Relaxed structures: amorphous SiO2/HfO2 with an oxide layer of 50% B and 50% Eu

Each slab has the added oxide between SiO2 below and HfO2 above. Learned potentials melted, quenched and relaxed it. DFT then relaxed only its middle, for up to 12 steps.

A slab (B4Eu4Hf24O108Si24), relaxed in r2SCAN:
164
Lattice="10.5 0 0 0 10.5 0 0 0 29" pbc="T T F"
O 8.34 2.939 5.146
O 9.342 5.638 5.385
O 2.795 9.296 5.576
O 4.373 0.968 5.734
O 0.444 3.66 5.744
O 0.24 7.899 5.71
Si 9.357 4.074 5.832
O 2.63 5.498 5.85
O 7.881 7.636 6.106
O 5.598 9.187 6.156
O 5.832 3.13 6.274
Si 9.432 7.019 6.253
Si 4.148 9.952 6.281
O 2.979 3.093 6.351
O 5.072 6.774 6.444
Si 1.552 8.604 6.449
Si 1.805 4.212 6.476
Si 4.413 2.364 6.582
Si 7.42 2.819 6.554
Si 6.339 7.835 6.72
Si 3.541 6.37 6.899
O 8.438 3.956 7.23
O 2.469 7.542 7.313
O 0.802 9.751 7.312
O 7.462 1.465 7.487
O 9.897 6.681 7.793
O 1.189 4.68 7.933
O 3.784 10.035 7.874
O 4.423 2.023 8.171
O 3.766 5.393 8.173
O 6.7 7.83 8.298
O 9.77 1.144 8.538
Si 0.62 0.262 8.552
O 1.883 1.278 8.552
Si 3.447 0.871 8.735
Si 0.252 5.694 8.794
Si 8.202 1.289 8.942
O 5.795 4.181 9.461
Si 4.599 5.277 9.547
O 9.702 4.735 9.618
O 7.672 0.007 9.764
Si 6.7 7.398 9.827
O 1.056 9.778 9.783
O 7.741 2.489 9.903
O 1.002 6.503 10.021
O 5.299 6.65 10.004
O 8.047 6.611 10.154
O 3.414 0.582 10.336
Si 6.652 3.426 10.623
O 3.582 4.969 10.751
Si 8.795 5.346 10.818
Si 2.225 10.048 10.925
O 6.661 8.557 10.962
Si 7.615 9.91 11.294
O 7.626 4.431 11.45
O 3.143 8.847 11.425
O 5.562 2.78 11.633
Si 0.732 6.588 11.645
O 9.166 9.657 11.647
O 9.832 5.815 11.969
O 1.199 0.093 12.09
O 0.614 8.055 12.242
Si 3.523 5.515 12.28
O 1.891 5.78 12.531
O 6.734 10.463 12.495
Eu 4.91 8.89 12.642
Si 0.019 9.542 12.566
O 4.447 6.688 12.775
Si 4.798 2.863 13.059
O 3.692 4.09 13.14
O 4.092 1.451 13.432
O 10.138 9.754 14.091
O 5.892 3.259 14.171
O 2.671 9.905 14.211
O 1.706 2.096 14.312
Si 2.856 1.037 14.475
O 8.203 2.78 14.564
Eu 1.55 4.24 14.591
B 6.864 2.486 14.708
O 9.99 4.317 14.85
O 4.666 9.181 15.141
B 8.777 3.929 15.191
B 3.27 9.147 15.231
Eu 8.725 0.293 15.321
O 6.581 1.3 15.334
O 3.454 0.985 16.026
O 7.401 9.249 16.047
O 2.607 8.426 16.15
O 8.058 4.505 16.211
Hf 5.459 0.129 16.472
O 2.318 4.844 16.51
O 9.01 1.804 16.978
O 0.956 1.683 17.072
B 10.273 2.268 17.312
O 5.071 1.773 17.773
Eu 7.933 8.27 17.975
O 4.192 9.901 18.019
Hf 2.727 1.202 18.078
Hf 8.273 4.758 18.128
O 9.441 6.463 18.111
O 4.185 6.639 18.119
Hf 2.902 8.292 18.093
O 10.149 3.391 18.163
O 6.673 10.32 18.153
Hf 2.799 5.098 18.31
O 9.238 10.135 18.294
O 6.849 6.07 18.549
O 3.121 3.117 18.59
O 1.611 6.898 18.599
O 1.654 9.787 18.573
Hf 7.845 1.345 18.736
O 7.074 3.247 18.777
Hf 5.089 2.776 19.474
O 1.244 1.44 19.67
Hf 0.038 6.454 19.729
Hf 5.375 6.655 19.736
O 6.462 8.366 19.735
Hf 0.077 10.202 19.703
O 1.392 4.819 19.822
Hf 5.324 10.049 19.765
Hf 0.416 3.151 20.038
O 4.457 4.792 20.037
O 3.858 1.137 20.08
O 9.307 4.773 20.144
O 3.935 8.321 20.119
O 6.355 1.264 20.163
O 9.274 1.41 20.161
O 9.827 8.311 20.173
O 7.489 3.06 21.748
O 7.49 6.559 21.748
O 7.488 10.061 21.749
O 2.237 3.06 21.758
O 2.239 6.559 21.759
O 2.237 10.062 21.759
O 10.016 3.057 21.949
O 10.017 6.557 21.947
O 10.015 10.055 21.95
O 4.763 3.055 21.954
O 4.764 6.555 21.952
O 4.763 10.056 21.954
Hf 3.65 1.306 22.245
Hf 8.902 1.306 22.233
Hf 3.65 4.805 22.245
Hf 8.902 4.806 22.233
Hf 3.651 8.305 22.244
Hf 8.903 8.305 22.233
Hf 0.985 3.055 23.341
Hf 6.239 3.055 23.335
Hf 0.985 6.555 23.341
Hf 6.239 6.554 23.334
Hf 0.985 10.055 23.341
Hf 6.239 10.054 23.335
O 2.28 1.309 23.718
O 7.532 1.308 23.706
O 2.279 4.806 23.717
O 7.532 4.808 23.704
O 2.28 8.308 23.715
O 7.531 8.307 23.703
O 5.093 1.305 23.767
O 10.339 1.306 23.761
O 5.092 4.805 23.766
O 10.338 4.807 23.763
O 5.092 8.304 23.766
O 10.338 8.304 23.763

A slab (B4Eu4Hf24O108Si24), relaxed in r2SCAN:
164
Lattice="10.5 0 0 0 10.5 0 0 0 29" pbc="T T F"
O 6.88 1.986 5.362
O 9.453 3.037 5.351
O 0.9 5.006 5.455
O 8.8 5.603 5.576
O 7.811 8.13 5.597
O 8.746 0.333 5.735
O 3.539 5.602 5.753
Si 8.409 1.913 5.938
O 6.226 5.941 5.855
O 4.389 0.881 6.014
Si 9.922 4.499 5.971
O 1.839 7.519 5.965
O 4.967 3.49 6.06
Si 2.026 5.938 6.219
Si 7.684 6.596 6.198
Si 5.539 1.998 6.284
O 10.185 8.838 6.284
Si 8.664 9.329 6.345
O 2.057 10.131 6.266
Si 4.941 5.082 6.371
Si 1.22 8.806 6.708
Si 3.386 0.126 7.055
O 8.416 2.32 7.509
O 10.035 4.465 7.6
O 3.985 9.291 7.741
O 5.978 1.661 7.83
O 1.813 5.718 7.819
O 7.998 6.759 7.812
O 8.048 9.364 7.865
O 4.933 5.23 7.975
O 3.024 1.074 8.299
O 1.264 8.725 8.33
O 1.68 3.224 8.397
Si 0.859 4.606 8.514
O 5.887 7.891 8.524
Si 7.259 2.281 8.624
Si 7.469 8.053 8.665
Si 4.512 8.521 9.042
O 6.802 3.729 9.102
Si 2.814 2.387 9.182
O 10.263 0.132 9.341
Si 5.32 4.363 9.28
O 4.142 3.256 9.442
Si 0.682 9.321 9.712
O 7.863 1.395 9.822
O 3.652 7.396 9.837
O 0.434 4.947 10.027
O 4.703 9.746 10.104
O 7.752 8.12 10.229
Si 9.248 0.846 10.406
O 10.266 8.194 10.446
O 5.486 5.249 10.581
O 2.27 1.998 10.669
O 1.71 9.764 10.883
O 10.066 2.067 11.103
Si 8.903 8.6 11.255
Si 3.494 6.99 11.399
O 5.326 1.479 11.545
O 2.333 5.911 11.51
O 8.897 10.21 11.508
Si 5.006 10.425 11.537
Si 0.921 5.154 11.556
Si 1.037 2.224 11.735
B 5.581 5.342 11.979
O 1.333 3.739 12.233
O 4.857 6.605 12.269
O 5.962 9.383 12.306
O 3.134 8.205 12.364
Si 2.231 9.572 12.431
O 3.591 0.033 12.523
O 10.254 5.71 12.496
O 6.954 5.448 12.648
O 8.716 7.884 12.649
O 4.941 4.252 12.732
O 1.411 1.371 13.016
Eu 3.823 2.282 12.957
Hf 8.664 6.155 13.513
Hf 5.408 8.118 13.717
O 1.225 9.422 13.652
Hf 6.338 4.015 14.174
O 5.677 2.216 14.398
O 8.378 4.142 14.379
O 7.127 7.447 14.649
O 9.305 1.98 14.912
O 5.585 9.729 14.921
Eu 0.648 0.539 15.043
O 3.938 7.865 14.963
B 9.311 3.326 15.117
O 2.481 2.423 15.219
Eu 7.106 0.769 15.497
O 5.691 5.194 15.548
O 9.34 6.847 15.53
O 8.729 9.569 15.556
Si 8.213 8.074 15.74
O 10.109 4.046 15.962
B 2.576 3.297 16.125
Hf 4.279 9.21 16.34
O 2.534 10.21 16.432
O 7.291 2.384 16.947
O 2.703 4.128 17.058
Hf 9.833 5.611 17.239
Hf 6.095 6.017 17.247
O 7.417 7.822 17.179
O 5.626 0.115 17.265
O 4.764 7.52 17.431
O 0.368 0.891 17.523
O 7.969 5.127 17.582
Hf 2.171 0.347 18.292
O 5.494 4.433 18.279
Hf 7.285 3.387 18.47
O 9.57 7.117 18.543
O 0.301 4.594 18.677
O 3.547 1.706 18.771
O 3.652 9.525 18.843
O 8.55 9.894 19.021
Hf 5.228 0.578 19.104
O 9.218 2.788 19.141
Hf 9.892 0.722 19.248
B 10.494 3.405 19.215
Eu 3.442 4.083 19.222
Hf 7.984 8.03 19.169
Hf 4.415 7.71 19.396
O 3.21 6.227 19.544
O 6.338 6.684 19.47
O 6.27 2.227 19.732
O 0.983 2.54 19.709
O 0.962 9.98 19.671
O 6.12 9.358 19.79
O 4.889 0.81 21.367
O 10.138 0.807 21.363
O 4.888 4.307 21.367
O 10.137 4.303 21.359
O 4.888 7.808 21.366
O 10.136 7.806 21.359
O 2.169 0.806 21.558
O 7.418 0.812 21.561
O 2.168 4.309 21.555
O 7.417 4.31 21.561
O 2.167 7.807 21.559
O 7.417 7.811 21.566
Hf 1.053 2.557 21.84
Hf 1.055 6.056 21.841
Hf 1.055 9.557 21.843
Hf 6.306 9.561 21.849
Hf 6.303 2.56 21.85
Hf 6.305 6.06 21.851
Hf 3.641 0.807 22.95
Hf 8.892 0.809 22.95
Hf 8.893 4.307 22.948
Hf 3.639 4.307 22.95
Hf 3.641 7.806 22.951
Hf 8.895 7.808 22.951
O 4.939 2.557 23.327
O 10.191 2.558 23.319
O 4.939 6.059 23.326
O 10.191 6.055 23.316
O 4.939 9.557 23.323
O 10.191 9.553 23.319
O 2.496 2.56 23.366
O 7.747 2.561 23.375
O 2.496 6.057 23.372
O 7.75 6.058 23.377
O 2.497 9.558 23.373
O 7.749 9.563 23.377

A slab (B4Eu4Hf24O108Si24), relaxed in r2SCAN:
164
Lattice="10.5 0 0 0 10.5 0 0 0 30" pbc="T T F"
O 8.882 0.385 5.46
O 0.942 1.291 5.553
O 3.593 0.827 5.687
O 0.524 9.231 5.683
O 6.196 0.616 5.772
O 0.556 6.672 5.914
Si 10.387 0.167 6.04
O 2.601 3.229 6.195
Si 7.65 1.052 6.306
Si 2.325 1.642 6.296
O 7.774 2.646 6.253
O 9.667 4.363 6.411
O 2.803 8.039 6.419
Si 1.197 8.036 6.535
O 5.389 7.23 6.602
Si 4.857 0.524 6.671
O 7.023 5.058 6.676
Si 8.195 3.984 7.032
O 4.294 5.002 7.007
Si 0.125 5.529 6.981
Si 5.708 5.776 7.264
Si 4.173 8.086 7.279
Si 2.924 4.26 7.41
O 4.696 9.592 7.372
O 1.544 5.079 7.641
O 10.269 0.291 7.65
O 7.701 0.554 7.858
O 2.305 1.253 7.899
O 4.858 1.587 7.928
O 9.619 6.216 8.074
O 0.794 8.129 8.132
O 8.339 3.732 8.629
O 8.791 8.791 8.555
Si 8.999 10.402 8.56
Si 3.509 1.893 8.806
O 3.242 3.494 8.815
O 3.883 7.493 8.773
Si 9.894 7.629 8.811
O 5.988 5.991 8.851
Si 5.158 7.109 9.718
O 9.302 0.446 10.018
O 6.033 8.435 10.034
Si 7.544 3.984 10.054
O 5.932 4.003 10.289
O 3.651 1.455 10.357
O 10.086 6.986 10.384
O 7.914 2.648 10.807
O 8.147 5.301 10.816
O 4.653 6.265 11.008
Si 8.423 1.192 11.141
O 7.073 0.31 11.299
Si 4.96 4.694 11.393
Si 9.619 5.73 11.375
Si 6.37 9.338 11.383
O 1.527 2.275 11.489
O 3.679 3.787 11.64
Si 3.148 2.218 11.747
O 10.373 4.274 11.662
O 4.859 9.574 11.964
O 7.392 8.478 12.235
O 9.53 1.594 12.265
Si 0.213 2.759 12.273
O 5.828 4.942 12.769
O 9.451 6.324 12.912
B 4.153 8.958 12.943
O 2.814 9.215 13.107
O 3.573 1.63 13.174
Eu 6.976 6.923 13.573
O 4.812 8.109 13.815
O 0.561 2.68 13.857
B 5.835 4.425 14.108
O 0.795 7.805 14.088
Si 10.212 6.645 14.367
Si 1.798 9.042 14.361
O 0.94 10.426 14.531
O 4.765 3.865 14.627
O 7.008 4.808 14.714
Si 0.608 1.461 14.976
O 8.915 7.333 15.135
O 0.187 5.39 15.219
Eu 4.114 1.979 15.33
O 5.898 10.435 15.433
O 9.631 1.676 15.73
O 6.511 7.496 15.694
O 2.71 8.657 15.675
Hf 5.005 8.675 15.787
O 1.77 2.048 15.949
O 8.524 9.543 16.014
Hf 7.698 0.846 16.094
B 8.654 8.236 16.25
O 6.336 2.367 16.356
Eu 7.387 5.667 16.686
Eu 0.312 3.786 16.757
O 4.344 6.932 17.334
O 8.607 7.635 17.475
O 4.291 9.584 17.482
O 8.986 4.619 17.747
Hf 2.666 8.131 17.733
O 4.075 3.135 17.755
O 7.67 1.047 18.028
O 6.094 4.752 18.235
Hf 6.032 2.648 18.306
O 1.602 6.577 18.354
O 1.573 9.601 18.361
O 1.863 3.547 18.506
B 3.236 3.787 18.581
O 6.299 8.018 18.776
O 9.805 2.632 19.093
Hf 5.126 6.302 19.084
Hf 5.188 9.706 19.225
O 5.188 1.156 19.258
Hf 8.257 8.045 19.505
O 9.541 9.642 19.468
O 3.645 4.696 19.604
O 9.529 6.477 19.746
O 3.712 8.13 19.702
Hf 8.698 0.98 19.797
Hf 8.836 4.5 19.759
O 7.329 2.896 20.041
O 7.093 6.131 20.137
O 2.509 1.107 20.162
Hf 1.082 2.624 20.19
Hf 0.977 6.338 20.181
Hf 1.062 9.901 20.19
O 7.119 9.911 20.152
O 0.251 4.46 20.591
O 0.032 1.037 20.791
O 0.88 8.103 20.906
O 4.817 6.345 21.252
O 4.786 9.835 21.296
O 4.795 2.855 21.364
O 8.201 8.074 21.726
Hf 3.771 1.134 21.779
O 8.169 1.101 21.793
O 8.238 4.544 21.8
O 2.413 6.231 21.834
O 2.334 2.994 21.859
Hf 3.885 4.572 21.9
Hf 3.802 8.086 21.878
O 2.431 9.806 21.921
Hf 6.744 2.835 22.136
Hf 6.744 6.338 22.135
Hf 6.744 9.836 22.138
O 5.854 1.086 22.761
O 10.329 2.826 22.792
O 5.856 4.586 22.753
O 10.329 6.331 22.794
O 5.854 8.086 22.762
O 10.328 9.83 22.803
Hf 9.266 1.084 23.508
Hf 9.268 4.584 23.495
Hf 9.266 8.084 23.504
O 2.907 1.082 23.681
Hf 1.58 2.831 23.728
O 2.909 4.586 23.68
Hf 1.581 6.332 23.73
O 2.911 8.084 23.692
Hf 1.581 9.83 23.734
O 8.052 2.833 23.855
O 8.05 6.328 23.85
O 8.05 9.83 23.861
O 0.541 1.084 24.577
O 0.541 4.579 24.568
O 0.54 8.078 24.575

A slab (B4Eu4Hf24O108Si24), relaxed in r2SCAN:
164
Lattice="10.5 0 0 0 10.5 0 0 0 29" pbc="T T F"
O 8.595 2.858 5.248
O 0.786 3.398 5.424
O 10.207 0.818 5.512
O 5.875 2.416 5.569
O 2.65 5.409 5.586
O 3.262 2.797 5.723
O 3.583 8.041 5.796
O 1.741 9.798 5.788
Si 10.053 2.413 5.85
O 4.184 0.282 6.008
Si 7.246 3.088 6.149
Si 2.167 3.931 6.127
O 9.866 8.601 6.206
Si 4.482 1.883 6.253
Si 0.245 10.005 6.322
O 7.181 4.684 6.432
O 5.073 6.066 6.36
Si 3.532 6.531 6.4
O 7.477 7.368 6.398
Si 3.209 9.513 6.384
Si 6.567 6.095 6.935
Si 8.673 8.107 7.23
O 10.048 2.59 7.46
O 7.49 2.323 7.558
O 4.572 2.184 7.843
O 2.063 4.099 7.762
O 2.935 6.519 7.921
O 0.291 10.341 7.912
O 3.147 9.309 7.986
O 8.343 9.506 8.025
Si 8.811 2.454 8.48
O 8.938 7.068 8.499
O 6.499 6.269 8.556
Si 2.335 5.307 8.832
Si 9.527 10.202 8.922
Si 4.755 1.564 9.327
O 8.913 3.855 9.255
O 8.985 1.152 9.423
O 4.97 10.436 9.379
Si 3.776 9.306 9.487
Si 7.649 6.894 9.559
O 3.65 5.121 9.799
O 1.091 5.579 9.815
O 6.103 2.245 9.944
O 4.332 7.847 9.982
O 9.966 9.335 10.198
O 3.457 1.873 10.283
O 7.227 8.299 10.295
O 2.702 9.904 10.565
O 7.956 5.759 10.69
Si 3.936 6.439 10.731
Si 8.821 4.383 10.766
Si 6.896 2.049 11.332
Si 2.768 0.832 11.374
O 8.18 3.037 11.484
Si 1.026 5.945 11.456
O 2.553 6.755 11.487
O 7.05 0.454 11.624
O 10.156 4.69 11.616
O 5.114 5.824 11.742
Si 10.055 8.759 11.723
Si 7.127 9.227 11.695
O 0.068 7.241 11.765
O 1.272 1.408 11.863
O 5.913 2.941 12.395
O 8.577 8.914 12.389
O 0.51 9.77 12.548
B 0.329 0.629 12.584
O 5.914 8.709 12.576
O 3.643 0.781 12.707
Si 5.497 4.556 12.721
O 1.569 5.049 12.822
O 9.846 1.251 13.257
O 4.043 4.08 13.377
Eu 0.059 3.365 13.657
O 6.481 5.182 13.806
Si 2.803 5.061 13.893
Eu 4.782 1.834 14.129
Eu 5.352 7.375 14.196
O 3.385 6.427 14.397
O 8.549 3.606 14.472
O 6.494 0.347 14.666
O 2.04 4.048 14.954
Eu 8.405 1.581 15.326
O 0.087 2.148 15.648
Hf 7.496 4.743 15.768
O 8.956 6.183 15.849
B 6.233 10.203 15.836
O 3.541 2.426 15.856
O 5.588 8.999 15.935
O 6.334 2.892 15.983
B 2.488 3.259 16.025
O 5.946 6.13 15.962
O 0.184 7.95 16.301
B 9.475 7.288 16.413
O 6.526 0.333 17.08
O 1.806 3.443 17.201
O 8.971 3.519 17.274
O 9.18 0.543 17.43
O 8.693 8.019 17.368
O 1.228 0.456 17.596
Hf 0.139 2.231 17.62
Hf 5.161 2.261 17.608
O 3.809 7.553 17.587
O 4.106 0.462 17.719
O 4.216 4.058 17.73
Hf 5.084 5.886 17.706
Hf 10.466 9.363 17.752
O 6.817 4.826 17.89
Hf 5.182 9.159 18.053
O 6.144 7.331 18.571
O 6.736 2.274 18.902
Hf 8.129 3.951 19.041
O 1.542 5.67 18.989
O 1.406 8.938 19.033
Hf 2.617 0.557 19.109
Hf 7.902 0.612 19.05
Hf 2.625 3.983 19.086
Hf 2.566 7.319 19.177
Hf 7.952 7.653 19.187
O 1.446 2.303 19.336
O 6.739 9.514 19.312
O 3.974 2.229 19.523
O 9.264 2.219 19.549
O 8.871 5.826 19.545
O 9.274 9.32 19.524
O 4.039 5.776 19.621
O 3.9 9.266 19.622
O 2.8 0.522 21.226
O 8.05 0.527 21.22
O 2.796 4.025 21.223
O 8.045 4.027 21.221
O 2.798 7.525 21.226
O 8.048 7.519 21.223
O 0.075 0.52 21.422
O 5.327 0.522 21.412
O 0.073 4.022 21.426
O 5.323 4.022 21.414
O 0.075 7.515 21.424
O 5.325 7.522 21.414
Hf 4.209 2.271 21.704
Hf 9.461 2.271 21.707
Hf 4.209 5.771 21.703
Hf 9.459 5.769 21.713
Hf 4.209 9.272 21.708
Hf 9.462 9.269 21.707
Hf 1.546 0.519 22.811
Hf 6.796 0.522 22.803
Hf 1.547 4.019 22.812
Hf 6.793 4.021 22.805
Hf 1.547 7.518 22.813
Hf 6.794 7.52 22.805
O 0.398 2.27 23.238
O 2.84 2.271 23.177
O 5.646 2.271 23.23
O 8.088 2.273 23.176
O 0.4 5.769 23.244
O 2.843 5.771 23.18
O 5.647 5.772 23.229
O 8.088 5.77 23.185
O 0.398 9.267 23.236
O 2.84 9.274 23.183
O 5.648 9.272 23.231
O 8.088 9.274 23.174

A slab (B4Eu4Hf24O108Si24), relaxed in r2SCAN:
164
Lattice="10.5 0 0 0 10.5 0 0 0 29" pbc="T T F"
O 2.804 2.815 5.387
O 8.186 3.61 5.368
O 5.684 2.677 5.534
O 4.209 0.537 5.598
O 9.304 6.249 5.625
O 0.268 4.088 5.708
O 7.726 0.898 5.752
O 0.856 7.983 5.81
Si 4.201 2.12 5.96
Si 7.235 2.443 6.043
Si 9.264 4.665 6.041
O 6.186 9.282 6.031
O 3.549 8.567 6.118
O 8.827 8.846 6.051
Si 1.425 3.113 6.279
Si 9.853 7.605 6.361
Si 4.667 9.713 6.419
Si 7.643 9.903 6.444
O 0.707 1.694 6.672
Si 2.077 8.446 6.793
O 1.689 9.894 7.398
O 4.124 2.274 7.566
O 8.797 4.752 7.596
O 7.365 2.613 7.665
O 1.978 3.761 7.664
Si 0.971 0.713 7.955
O 2.145 7.383 8.026
O 10.065 7.369 7.987
O 4.688 10.034 8.007
O 7.71 10.076 8.054
Si 2.926 2.761 8.533
Si 7.881 3.848 8.583
O 10.11 0.345 8.718
O 1.993 1.491 8.963
Si 0.854 7.152 8.99
O 6.546 4.554 9.139
Si 8.678 10.357 9.302
Si 4.594 10.117 9.602
O 3.5 3.679 9.688
O 8.843 3.447 9.798
O 0.805 5.776 9.827
O 6.687 6.97 9.953
O 3.246 9.407 10.081
O 4.648 1.114 10.222
O 0.991 8.278 10.223
O 8.555 8.936 10.199
O 5.909 9.416 10.228
O 8.091 0.917 10.354
Si 6.445 5.459 10.471
Si 7.029 8.38 10.614
Si 3.766 4.207 11.175
O 5.004 5.274 11.161
Si 2.287 8.747 11.204
Si 8.849 3.928 11.352
O 7.704 5.098 11.444
Si 0.938 5.467 11.459
O 2.42 4.869 11.738
Si 4.756 1.426 11.833
O 10.336 4.315 11.765
Si 7.85 1.236 11.931
O 4.223 2.928 12.033
O 3.116 7.807 12.184
O 7.19 8.229 12.212
O 1.49 9.856 12.193
O 6.29 1.19 12.282
O 8.432 2.684 12.265
O 0.557 6.708 12.373
Eu 9.725 8.37 12.5
O 3.848 0.376 12.637
O 8.719 0.145 12.778
B 7.107 7.392 13.349
Si 2.385 0.185 13.355
O 8.326 6.919 13.737
O 1.842 1.543 13.942
B 9.293 0.229 14.104
O 6.003 7.128 14.074
Eu 3.624 7.346 14.327
O 9.962 9.574 14.395
O 7.178 3.984 14.484
O 4.931 3.078 14.567
O 2.909 5.225 14.649
O 2.671 9.607 14.575
O 9.107 1.327 14.835
B 5.855 3.952 14.916
Eu 2.951 2.927 15.339
B 1.814 5.571 15.414
O 1.473 6.892 15.516
Hf 7.465 6.181 15.622
Hf 8.348 2.899 15.775
O 5.636 4.997 15.857
O 1.218 4.497 16.083
O 8.905 4.903 16.126
O 8.157 7.856 16.237
Si 3.063 9.914 16.2
O 3.842 0.819 16.421
Eu 10.313 8.35 16.38
O 4.093 8.664 16.376
O 6.802 2.281 16.707
O 1.648 9.895 16.99
O 3.999 3.21 17.478
O 9.442 2.928 17.55
Hf 10.437 4.733 17.697
O 6.666 6.4 17.727
O 3.975 6.471 17.676
Hf 5.399 1.341 17.842
O 6.106 9.982 17.759
O 9.582 9.969 17.788
Hf 5.203 4.839 17.913
O 9.911 6.605 17.865
Hf 5.386 8.1 18.019
O 6.716 3.997 18.829
O 1.649 4.809 18.822
O 1.606 1.524 18.858
Hf 0.743 10.225 18.917
O 1.542 8.296 19.041
Hf 8.002 10.008 19.13
O 7.004 1.278 19.214
Hf 8.239 2.844 19.213
Hf 2.844 2.992 19.213
Hf 2.679 6.715 19.219
Hf 8.352 6.751 19.158
O 6.98 8.251 19.332
O 4.312 1.572 19.528
O 9.286 4.758 19.548
O 4.248 8.087 19.611
O 9.533 1.069 19.705
O 4.133 4.772 19.665
O 9.409 8.375 19.724
O 2.984 3.019 21.263
O 8.234 3.027 21.266
O 2.989 6.524 21.262
O 8.237 6.523 21.268
O 2.987 10.03 21.266
O 8.238 10.023 21.267
O 0.262 3.024 21.462
O 5.512 3.022 21.46
O 0.265 6.522 21.456
O 5.515 6.525 21.463
O 0.264 10.023 21.464
O 5.517 10.024 21.457
Hf 4.402 4.773 21.746
Hf 4.402 8.275 21.748
Hf 4.398 1.272 21.75
Hf 9.65 1.273 21.75
Hf 9.648 4.773 21.751
Hf 9.651 8.272 21.751
Hf 1.736 3.022 22.85
Hf 1.737 6.521 22.845
Hf 6.983 3.022 22.85
Hf 6.987 6.522 22.853
Hf 1.736 10.023 22.852
Hf 6.986 10.023 22.85
O 3.029 1.275 23.226
O 8.278 1.276 23.221
O 3.031 4.772 23.216
O 8.28 4.775 23.226
O 3.031 8.275 23.218
O 8.281 8.273 23.224
O 0.588 1.274 23.278
O 5.837 1.272 23.276
O 0.59 4.776 23.276
O 5.838 4.773 23.275
O 0.59 8.27 23.276
O 5.839 8.277 23.278

A slab (B4Eu4Hf24O108Si24), relaxed in r2SCAN:
164
Lattice="10.5 0 0 0 10.5 0 0 0 29" pbc="T T F"
O 7.322 1.73 5.273
O 6.641 9.567 5.353
O 9.236 10.458 5.382
O 7.495 7.1 5.539
O 0.609 8.67 5.498
O 7.77 4.581 5.591
O 1.306 0.767 5.742
Si 7.697 0.242 5.825
O 10.034 6.24 5.804
O 4.83 7.526 5.941
O 2.22 6.694 5.998
Si 0.179 10.134 6.036
Si 6.352 8.117 6.085
O 3.028 2.708 6.212
Si 7.357 3.101 6.179
Si 8.454 5.959 6.181
O 4.219 4.967 6.301
Si 0.727 7.261 6.299
Si 3.73 6.478 6.565
O 5.844 3.1 6.797
Si 1.938 1.7 6.914
Si 4.263 3.494 6.968
O 8.655 2.882 7.108
O 7.672 0.173 7.459
O 0.671 2.4 7.714
O 6.643 8.289 7.668
O 0.143 10.117 7.666
O 8.443 6.073 7.814
O 0.541 7.594 7.899
O 2.887 0.908 8
O 3.634 6.554 8.163
Si 9.725 2.888 8.296
Si 7.491 9.409 8.468
O 3.903 3.24 8.56
Si 0.024 8.908 8.747
O 10.012 4.357 8.93
O 8.918 8.824 8.991
Si 3.52 1.791 9.231
Si 9.003 5.594 9.258
O 9.234 1.954 9.507
O 4.896 1.057 9.628
Si 3.392 6.546 9.721
O 6.655 9.678 9.821
O 2.006 5.737 9.92
O 0.876 9.211 10.079
O 9.965 6.508 10.192
O 7.776 5.294 10.322
O 2.52 1.996 10.443
O 3.225 8.034 10.353
O 4.594 5.788 10.509
Si 5.913 0.345 10.642
O 7.112 1.447 10.968
Si 8.685 1.837 11.019
Si 0.815 6.04 10.957
Si 1.948 8.6 11.204
O 8.494 3.273 11.793
Si 7.633 4.623 11.791
O 9.645 0.948 11.895
O 0.705 4.734 11.906
O 1.233 7.298 11.884
Eu 1.326 1.111 11.958
O 6.03 4.148 11.996
Si 4.754 5.233 12.004
O 5.346 0.16 12.118
O 2.249 9.712 12.273
O 3.333 4.703 12.549
Si 1.814 4.353 13.039
O 5.38 6.364 12.975
Eu 6.141 1.897 13.225
O 8.098 5.407 13.164
O 1.683 2.785 13.421
O 3.488 7.516 14.219
O 1.361 5.096 14.417
Si 4.986 6.929 14.421
O 4.617 2.93 14.499
O 9.171 3.441 14.503
O 7.788 1.497 14.67
Si 8.372 4.841 14.688
B 8.987 2.081 14.8
O 5.142 0.728 15.012
O 6.018 8.034 14.971
B 4.221 1.841 15.194
B 2.821 8.198 15.192
O 6.924 4.605 15.433
O 1.492 7.938 15.379
O 10.019 1.528 15.52
O 4.814 5.711 15.54
Eu 1.365 2.852 15.671
O 9.333 5.669 15.734
O 3.119 1.658 15.93
B 5.687 4.752 16.029
Hf 0.916 6.198 16.036
Hf 5.798 9.71 15.975
O 3.581 8.954 16.08
O 2.134 4.695 16.795
O 7.541 9.949 17.008
O 5.25 4.205 17.263
Eu 8.808 1.634 17.504
O 10.287 3.648 17.66
O 2.338 7.014 17.738
O 10.25 6.961 17.713
O 4.939 10.156 17.736
O 7.69 3.59 17.782
O 7.68 6.95 17.827
O 4.843 7.049 17.94
O 10.081 10.269 17.894
Hf 3.593 5.372 18.008
Hf 8.775 5.21 18.089
Hf 3.591 8.652 18.127
Hf 8.757 8.676 18.122
O 1.84 1.79 18.778
O 7.249 1.572 19.136
Hf 6.207 3.458 19.205
Hf 0.872 3.445 19.324
Hf 0.943 7.007 19.347
O 1.974 8.984 19.257
Hf 5.992 0.112 19.394
Hf 0.819 0.192 19.35
O 2.07 5.139 19.422
Hf 6.27 6.991 19.361
O 7.273 8.858 19.463
O 7.304 5.215 19.587
O 4.768 5.113 19.716
O 4.859 1.8 19.796
O 10.015 1.793 19.803
O 10.019 5.298 19.751
O 9.978 8.55 19.808
O 4.729 8.728 19.843
O 0.686 3.483 21.431
O 5.934 3.488 21.425
O 0.688 6.989 21.43
O 5.936 6.985 21.423
O 0.687 10.485 21.435
O 5.936 10.485 21.424
O 3.405 3.486 21.616
O 8.66 3.487 21.624
O 3.41 6.987 21.624
O 8.658 6.989 21.619
O 3.409 10.489 21.617
O 8.662 10.486 21.625
Hf 4.525 1.738 21.904
Hf 9.777 1.737 21.916
Hf 4.522 5.236 21.906
Hf 9.773 5.239 21.91
Hf 4.525 8.738 21.904
Hf 9.777 8.736 21.915
Hf 1.939 3.485 23.014
Hf 7.186 3.486 23.011
Hf 1.939 6.986 23.015
Hf 7.186 6.986 23.009
Hf 1.943 10.486 23.016
Hf 7.189 10.485 23.01
O 0.644 1.738 23.392
O 3.088 1.736 23.433
O 5.893 1.739 23.378
O 8.334 1.736 23.437
O 0.641 5.24 23.383
O 3.083 5.232 23.435
O 5.889 5.237 23.381
O 8.331 5.239 23.434
O 0.647 8.735 23.39
O 3.089 8.739 23.434
O 5.893 8.737 23.378
O 8.335 8.734 23.437
